Relaxed structures: Imma Ca3GeO(001) on F-43m CdTe(110)

1 cell of Ca3GeO(001) on 2 of CdTe(110), with [100] along [001]; the film is strained by −1.7% and −1.7% in the plane and +1.0% along its normal. The learned potential PET-MAD placed the film on the substrate, for up to three pairs of terminations. DFT then relaxed up to 6 Å on each side of the interface, with the rest of the substrate held and the rest of the film rigid, and the same atoms of each slab alone.

The interface (42 Ca, 20 Cd, 14 Ge, 14 O and 20 Te atoms), relaxed in r2SCAN+rVV10:
110
Lattice="0 6.5269 0 -9.2304 0 0 0 0 60.48" pbc="T T F"
Te -4.618 5.041 7.641
Te -0.002 5.041 7.641
Cd -6.927 3.733 8.447
Cd -2.311 3.733 8.447
Cd -4.616 6.459 10.061
Cd -0.001 6.459 10.061
Te -6.926 1.579 10.189
Te -2.31 1.579 10.189
Cd -6.923 3.264 12.451
Cd -2.308 3.264 12.451
Te -4.615 4.895 12.451
Te 0 4.895 12.451
Cd -4.615 0 14.759
Cd 0 0 14.759
Te -6.923 1.632 14.759
Te -2.308 1.632 14.759
Cd -6.923 3.264 17.067
Cd -2.308 3.264 17.067
Te -4.615 4.895 17.067
Te 0 4.895 17.067
Cd -4.615 0 19.374
Cd 0 0 19.374
Te -6.923 1.632 19.374
Te -2.308 1.632 19.374
Cd -6.923 3.264 21.682
Cd -2.308 3.264 21.682
Te -4.615 4.895 21.682
Te 0 4.895 21.682
Cd -4.615 0 23.989
Cd 0 0 23.989
Te -6.923 1.632 23.989
Te -2.308 1.632 23.989
Cd -6.88 3.369 26.167
Cd -2.356 3.369 26.167
Te -0.003 4.954 26.367
Te -4.618 5.051 26.482
Te -6.98 1.67 28.398
Te -2.261 1.671 28.398
Cd -0.006 6.403 28.877
Cd -4.62 0.13 29.057
Ca -6.856 4.356 30.027
Ca -2.383 4.356 30.031
Ca -0.004 2.273 31.029
Ca -4.62 2.342 31.53
Ge -0.004 5.561 31.463
O -6.953 2.596 31.591
O -2.286 2.596 31.592
Ge -4.62 5.604 31.562
Ca -2.172 0.771 32.949
Ca -7.067 0.775 32.954
Ca -7.114 3.988 33.269
Ca -2.125 3.984 33.274
Ca -4.619 5.789 34.546
Ge -0.004 2.445 34.848
Ge -4.619 2.49 34.764
O -6.929 5.769 34.807
O -2.31 5.771 34.806
Ca -0.004 5.837 35.099
Ca -6.725 0.877 36.484
Ca -2.509 0.891 36.474
Ca -6.727 4.139 36.475
Ca -2.515 4.154 36.484
Ca -0.005 2.516 37.86
O -6.928 2.515 38.163
O -2.313 2.516 38.164
Ge -4.622 5.778 38.17
Ge -0.008 5.779 38.154
Ca -4.62 2.515 38.467
Ca -2.112 0.876 39.845
Ca -7.124 4.155 39.843
Ca -7.13 0.89 39.854
Ca -2.11 4.14 39.853
Ca -4.62 5.779 41.23
Ge -4.623 2.515 41.524
Ge -0.006 2.515 41.54
O -6.928 5.779 41.534
O -2.313 5.779 41.533
Ca -0.004 5.778 41.837
Ca -6.725 0.877 43.223
Ca -2.509 0.891 43.213
Ca -6.727 4.139 43.214
Ca -2.515 4.154 43.224
Ca -0.005 2.516 44.599
O -6.928 2.515 44.903
O -2.313 2.516 44.903
Ge -4.622 5.778 44.909
Ge -0.008 5.779 44.894
Ca -4.62 2.515 45.207
Ca -7.13 0.89 46.594
Ca -2.112 0.876 46.584
Ca -2.11 4.14 46.593
Ca -7.124 4.155 46.583
Ca -4.621 5.852 48.055
Ge -4.623 2.46 48.235
O -6.943 5.773 48.244
O -2.302 5.771 48.244
Ge -0.006 2.483 48.293
Ca -0.005 5.772 48.501
Ca -6.767 3.997 49.77
Ca -2.478 3.998 49.774
Ca -6.857 0.8 50.106
Ca -2.383 0.801 50.103
Ge -4.623 5.701 51.429
Ge -0.007 5.729 51.48
Ca -0.009 2.436 51.64
O -6.902 2.714 51.673
O -2.349 2.714 51.674
Ca -4.623 2.309 51.936
Ca -6.935 4.703 52.867
Ca -2.311 4.703 52.87

The strained slab of Imma Ca3GeO(001) alone (42 Ca, 14 Ge and 14 O atoms), relaxed in r2SCAN+rVV10:
70
Lattice="0 6.5269 0 -9.2304 0 0 0 0 35.84" pbc="T T F"
Ca -6.914 4.715 6.582
Ca -2.325 4.714 6.583
Ca -0.004 2.336 7.58
Ca -4.62 2.421 7.806
O -6.95 2.729 7.785
O -2.288 2.728 7.786
Ge -4.62 5.73 7.992
Ge -0.004 5.709 8.011
Ca -6.996 0.818 9.357
Ca -2.242 0.816 9.352
Ca -7.063 4.011 9.663
Ca -2.175 4.009 9.667
Ca -4.618 5.784 10.973
Ge -4.618 2.487 11.133
Ge -0.003 2.458 11.199
O -6.913 5.778 11.207
O -2.323 5.78 11.207
Ca -0.003 5.84 11.408
Ca -6.722 0.881 12.87
Ca -2.506 0.896 12.86
Ca -6.725 4.143 12.861
Ca -2.512 4.158 12.871
Ca -0.003 2.52 14.246
O -6.926 2.519 14.55
Ge -0.005 5.783 14.541
O -2.31 2.52 14.55
Ge -4.619 5.782 14.556
Ca -4.617 2.519 14.854
Ca -7.128 0.894 16.241
Ca -2.109 0.88 16.231
Ca -2.107 4.144 16.24
Ca -7.122 4.159 16.23
Ca -4.618 5.784 17.616
Ge -4.62 2.519 17.91
Ge -0.004 2.519 17.926
O -6.925 5.784 17.92
O -2.311 5.783 17.919
Ca -0.002 5.782 18.223
Ca -6.722 0.881 19.61
Ca -2.506 0.896 19.6
Ca -6.725 4.143 19.601
Ca -2.512 4.158 19.61
Ca -0.003 2.52 20.986
O -6.926 2.519 21.289
O -2.31 2.52 21.29
Ge -4.619 5.782 21.296
Ge -0.005 5.783 21.28
Ca -4.617 2.519 21.593
Ca -7.128 0.894 22.98
Ca -2.109 0.88 22.971
Ca -2.107 4.144 22.979
Ca -7.122 4.159 22.969
Ca -4.618 5.856 24.441
Ge -4.62 2.464 24.621
O -6.94 5.777 24.63
O -2.299 5.775 24.63
Ge -0.004 2.487 24.68
Ca -0.003 5.776 24.888
Ca -6.765 4.001 26.157
Ca -2.475 4.003 26.16
Ca -6.854 0.804 26.492
Ca -2.381 0.805 26.489
Ge -4.621 5.705 27.815
Ge -0.004 5.733 27.866
Ca -0.006 2.44 28.026
O -6.899 2.719 28.059
O -2.347 2.718 28.061
Ca -4.621 2.313 28.322
Ca -6.932 4.707 29.253
Ca -2.308 4.707 29.256
